Relaxed surfaces of Ir5Al4Si2 (P-3m1)

Miller indices refer to the conventional cell with roughly a = 4.1 Å, c = 9.9 Å. A slab's termination, or an adsorbate's site, needn't be the most stable one. Unless it was free, the lattice is the bulk crystal's, which may come from another functional.

A (0001) slab (8 Al, 10 Ir and 4 Si atoms), relaxed in r2SCAN:
22
Lattice="4.1853 0 0 -2.0927 3.6246 0 0 0 32.9872" pbc="T T F"
Si 0 2.416 7.265
Ir 2.093 1.208 7.997
Al 0 0 8.674
Ir 0 2.416 9.722
Al 2.093 1.208 10.55
Ir 0 0 11.444
Al 0 2.416 12.295
Ir 2.093 1.208 13.16
Al 0 0 14.136
Ir 0 2.416 14.893
Si 2.093 1.208 15.713
Si 0 2.416 17.274
Ir 2.093 1.208 18.094
Al 0 0 18.851
Ir 0 2.416 19.828
Al 2.093 1.208 20.692
Ir 0 0 21.544
Al 0 2.416 22.438
Ir 2.093 1.208 23.266
Al 0 0 24.313
Ir 0 2.416 24.99
Si 2.093 1.208 25.722
